Relaxed point defects in Ni31Si12 (P321)

Each is one defect in a periodic cell, named by the atoms that it adds and removes. Nearby atoms may have rearranged, and its site needn't be the most stable one. Unless it was free, the lattice is the bulk crystal's, which may come from another functional.

One interstitial Cl atom (ClNi62Si24), relaxed in r2SCAN with the lattice free:
87
Lattice="-3.277 -5.716 0.0127 -9.8833 -5.6858 -0.1728 -20.4499 -10.9231 -25.2053" pbc="T T T"
Ni -27.381 -18.28 -24.555
Ni -29.856 -18.352 -24.296
Ni -26.294 -16.059 -24.264
Ni -22.746 -14.666 -24.204
Ni -25.129 -14.296 -23.054
Ni -28.442 -16.474 -22.996
Ni -22.125 -12.494 -23.028
Si -30.716 -20.125 -22.867
Si -24.106 -16.334 -22.798
Si -27.444 -18.232 -22.045
Ni -26.192 -16.194 -21.755
Ni -22.994 -14.504 -21.762
Ni -19.948 -12.518 -21.649
Ni -25.092 -14.051 -20.483
Ni -21.01 -14.549 -20.352
Ni -23.895 -16.131 -20.291
Ni -23.009 -12.62 -20.031
Ni -18.301 -11.251 -20.004
Cl -20.905 -12.513 -19.591
Si -26.095 -15.914 -19.534
Si -22.36 -15.302 -18.61
Si -18.165 -13.023 -18.386
Ni -24.6 -15.254 -17.913
Ni -20.288 -14.191 -17.87
Ni -19.735 -11.512 -17.586
Ni -17.201 -11.086 -17.597
Ni -22.805 -13.34 -17.538
Ni -25.076 -17.25 -16.3
Ni -22.053 -15.286 -16.29
Ni -18.491 -13.214 -16.191
Si -16.381 -9.565 -15.96
Si -19.72 -11.428 -15.211
Ni -20.723 -13.486 -15.08
Si -13.121 -7.631 -15.074
Ni -17.444 -11.278 -14.963
Ni -14.388 -9.537 -14.913
Ni -22.207 -15.149 -13.779
Ni -18.47 -13.102 -13.701
Ni -15.252 -11.706 -13.641
Ni -16.458 -9.505 -13.477
Si -20.871 -13.391 -12.718
Si -17.484 -11.356 -12.629
Si -14.354 -9.425 -12.586
Ni -19.793 -11.371 -12.264
Ni -13.2 -7.566 -11.804
Ni -21.551 -15.239 -11.432
Ni -18.98 -13.612 -11.384
Ni -15.556 -10.952 -11.339
Ni -17.646 -11.576 -10.254
Ni -14.12 -9.326 -10.204
Ni -11.25 -7.407 -10.166
Si -16.552 -9.427 -9.814
Si -9.961 -5.624 -9.79
Si -13.274 -7.508 -9.236
Ni -19.011 -13.234 -8.904
Ni -15.364 -11.096 -8.841
Ni -12.038 -9.605 -8.78
Ni -17.439 -11.75 -7.669
Ni -14.153 -8.936 -7.628
Ni -11.641 -7.479 -7.582
Ni -10.015 -5.583 -7.515
Ni -6.747 -3.688 -7.217
Si -15.451 -11.273 -6.438
Si -12.307 -9.446 -6.38
Si -8.989 -7.394 -6.324
Ni -16.656 -13.157 -5.56
Ni -13.394 -11.265 -5.173
Ni -10.918 -7.912 -5.229
Ni -7.655 -5.106 -5.186
Ni -5.124 -3.657 -5.135
Ni -12.552 -9.32 -3.991
Ni -8.899 -7.238 -3.923
Ni -5.642 -5.739 -3.857
Si -10.132 -9.333 -3.572
Si -13.45 -11.209 -2.855
Si -6.853 -7.435 -2.944
Ni -11.101 -7.532 -2.678
Ni -7.944 -5.297 -2.61
Ni -4.877 -3.689 -2.56
Ni -8.732 -7.279 -1.425
Ni -5.884 -5.88 -1.376
Ni -2.786 -3.346 -1.346
Ni -10.197 -9.295 -1.03
Ni -3.623 -5.481 -0.302
Si -7.919 -5.493 -0.202
Si -4.778 -3.455 -0.186
Si -1.494 -1.767 -0.14
